Relaxed structures from a DFT study of Ag on Si's site next to interstitial H in Si (Fd-3m)

They can include metastable forms, forms that only their symmetry keeps from distorting, and reference structures, such as a clean host or a free molecule. Many lattices were held, and may come from another functional. Learned potentials proposed many of the starting structures, and made any amorphous part.

A supercell with the defect (1 Ag, 1 H and 215 Si atoms, charge +1, net moment 1 μB), relaxed in HSE06:
217
Lattice="16.3327 0 0 0 0 16.3327 0 -16.3327 0" pbc="T T T"
Si 0.68 -15.654 0.678
Si 11.577 -15.659 0.672
Si 6.139 -15.648 0.691
Si 3.407 -12.923 0.68
Si 8.854 -12.933 0.683
Si 14.293 -12.937 0.673
Si 0.683 -10.204 0.679
Si 6.125 -10.207 0.684
Si 11.569 -10.217 0.685
Si 3.397 -7.481 0.687
Si 8.843 -7.49 0.686
Si 14.288 -7.487 0.68
Si 0.675 -4.76 0.676
Si 6.114 -4.765 0.692
Si 11.566 -4.77 0.684
Si 3.398 -2.041 0.679
Si 8.844 -2.047 0.69
Si 14.289 -2.044 0.681
Si 4.769 -14.286 2.039
Si 10.217 -14.296 2.035
Si 15.652 -14.292 2.039
Si 2.045 -11.561 2.039
Si 7.489 -11.569 2.041
Si 12.932 -11.576 2.039
Si 10.207 -8.851 2.043
Si 4.761 -8.843 2.043
Si 15.652 -8.836 2.041
Si 2.034 -6.115 2.045
Si 7.481 -6.125 2.046
Si 12.931 -6.126 2.044
Si 4.751 -3.401 2.048
Si 10.21 -3.404 2.046
Si 15.651 -3.402 2.042
Si 2.041 -0.681 2.04
Si 7.491 -0.68 2.048
Si 12.931 -0.681 2.042
Si 14.291 -15.652 3.401
Si 3.404 -15.646 3.393
Si 8.854 -15.649 3.397
Si 0.683 -12.924 3.392
Si 6.127 -12.925 3.402
Si 11.572 -12.937 3.401
Si 3.403 -10.201 3.404
Si 8.846 -10.209 3.404
Si 14.289 -10.199 3.389
Si 0.679 -7.47 3.412
Si 6.122 -7.484 3.406
Si 11.566 -7.485 3.401
Si 3.39 -4.758 3.413
Si 8.845 -4.764 3.405
Si 14.29 -4.76 3.405
Si 0.677 -2.038 3.402
Si 6.123 -2.042 3.399
Si 11.572 -2.042 3.404
Si 15.659 -11.549 4.74
Si 2.05 -14.279 4.752
Si 7.495 -14.287 4.755
Si 12.932 -14.297 4.767
Si 4.767 -11.561 4.762
Si 10.211 -11.572 4.759
Si 2.04 -8.836 4.764
Si 7.484 -8.845 4.764
Si 12.928 -8.845 4.76
Si 4.755 -6.12 4.765
Si 10.206 -6.125 4.766
Si 15.644 -6.106 4.783
Si 2.029 -3.388 4.779
Si 7.481 -3.402 4.763
Si 12.931 -3.402 4.768
Si 4.771 -0.666 4.754
Si 10.202 -0.685 4.756
Si 15.653 -0.676 4.762
Si 11.554 -15.655 6.119
Si 0.685 -15.635 6.105
Si 6.137 -15.646 6.115
Si 3.408 -12.923 6.12
Si 8.849 -12.926 6.12
Si 14.292 -12.901 6.092
Si 0.683 -10.202 6.119
Si 6.123 -10.201 6.125
Si 11.567 -10.208 6.12
Si 3.396 -7.475 6.127
Si 8.845 -7.485 6.125
Si 14.287 -7.484 6.127
Si 6.121 -4.764 6.122
Si 11.568 -4.763 6.127
Si 3.418 -2.035 6.113
Si 8.845 -2.044 6.122
Si 14.287 -2.029 6.127
Si 0.673 -4.734 6.162
Si 15.668 -14.248 7.445
Si 4.788 -14.275 7.471
Si 10.206 -14.292 7.484
Si 2.048 -11.56 7.479
Si 7.491 -11.562 7.479
Si 12.935 -11.565 7.48
Si 4.758 -8.837 7.484
Si 10.208 -8.848 7.481
Si 15.651 -8.848 7.482
Si 2.033 -6.112 7.499
Si 7.477 -6.126 7.483
Si 12.925 -6.127 7.488
Si 4.767 -3.392 7.487
Si 10.198 -3.411 7.485
Si 7.487 -0.681 7.48
Si 12.906 -0.694 7.486
Si 2.076 -0.629 7.469
Si 15.618 -3.351 7.55
Si 14.244 -15.561 8.724
Si 8.843 -15.652 8.844
Si 3.447 -15.629 8.842
Si 0.69 -12.915 8.841
Si 6.138 -12.919 8.844
Si 11.566 -12.923 8.835
Si 3.405 -10.202 8.844
Si 8.847 -10.205 8.842
Si 14.292 -10.207 8.846
Si 0.677 -7.489 8.847
Si 6.12 -7.485 8.844
Si 11.563 -7.495 8.847
Si 3.413 -4.757 8.844
Si 8.835 -4.773 8.847
Si 0.799 -2.03 8.811
Si 6.133 -2.04 8.848
Si 14.266 -4.771 8.879
Si 11.551 -2.063 8.866
Si 7.488 -14.289 10.206
Si 12.932 -14.288 10.203
Si 2.117 -14.228 10.187
Si 10.207 -11.565 10.208
Si 15.658 -11.564 10.203
Si 4.786 -11.547 10.2
Si 7.468 -8.862 10.206
Si 12.928 -8.851 10.208
Si 2.042 -8.847 10.208
Si 10.139 -6.194 10.2
Si 4.765 -6.123 10.216
Si 15.644 -6.136 10.21
Si 12.757 -3.565 10.24
Si 2.059 -3.388 10.237
Si 7.484 -3.409 10.21
Si 4.781 -0.674 10.208
Si 10.191 -0.69 10.207
H 14.427 -1.758 10.271
Ag 15.712 -0.54 10.303
Si 11.556 -15.653 11.548
Si 0.892 -15.561 11.62
Si 6.136 -15.649 11.574
Si 3.449 -12.889 11.573
Si 8.85 -12.93 11.566
Si 14.304 -12.935 11.557
Si 0.681 -10.206 11.57
Si 6.126 -10.207 11.573
Si 11.574 -10.215 11.569
Si 3.401 -7.487 11.57
Si 8.812 -7.529 11.578
Si 14.285 -7.495 11.574
Si 11.447 -4.883 11.605
Si 0.684 -4.777 11.556
Si 6.131 -4.77 11.575
Si 3.44 -2.038 11.582
Si 8.838 -2.049 11.575
Si 14.048 -2.28 11.68
Si 4.777 -14.285 12.931
Si 10.209 -14.291 12.929
Si 15.661 -14.313 12.901
Si 2.046 -11.566 12.925
Si 7.49 -11.569 12.93
Si 12.938 -11.578 12.927
Si 10.208 -8.86 12.933
Si 15.651 -8.85 12.933
Si 4.761 -8.847 12.932
Si 2.044 -6.125 12.933
Si 7.481 -6.137 12.937
Si 12.915 -6.149 12.94
Si 4.782 -3.409 12.943
Si 10.178 -3.421 12.943
Si 15.665 -3.432 12.932
Si 7.486 -0.684 12.937
Si 12.883 -0.672 12.941
Si 2.105 -0.685 12.968
Si 8.85 -15.655 14.291
Si 14.303 -15.668 14.271
Si 3.446 -15.641 14.324
Si 0.695 -12.938 14.282
Si 6.135 -12.928 14.295
Si 11.575 -12.935 14.287
Si 3.4 -10.205 14.295
Si 8.85 -10.214 14.295
Si 14.293 -10.214 14.291
Si 0.677 -7.485 14.291
Si 6.118 -7.488 14.299
Si 11.565 -7.506 14.305
Si 3.403 -4.762 14.292
Si 8.829 -4.775 14.31
Si 14.282 -4.777 14.295
Si 11.546 -2.058 14.303
Si 0.679 -2.032 14.279
Si 6.134 -2.044 14.305
Si 12.939 -14.3 15.638
Si 4.767 -11.566 15.65
Si 15.654 -11.575 15.648
Si 2.036 -3.401 15.645
Si 2.047 -14.293 15.654
Si 7.493 -14.291 15.655
Si 10.212 -11.575 15.653
Si 12.931 -8.861 15.66
Si 2.04 -8.842 15.654
Si 7.485 -8.85 15.654
Si 4.758 -6.125 15.659
Si 10.206 -6.133 15.657
Si 15.649 -6.129 15.655
Si 7.479 -3.41 15.67
Si 12.927 -3.407 15.656
Si 4.786 -0.685 15.675
Si 10.197 -0.683 15.661
Si 15.651 -0.686 15.65
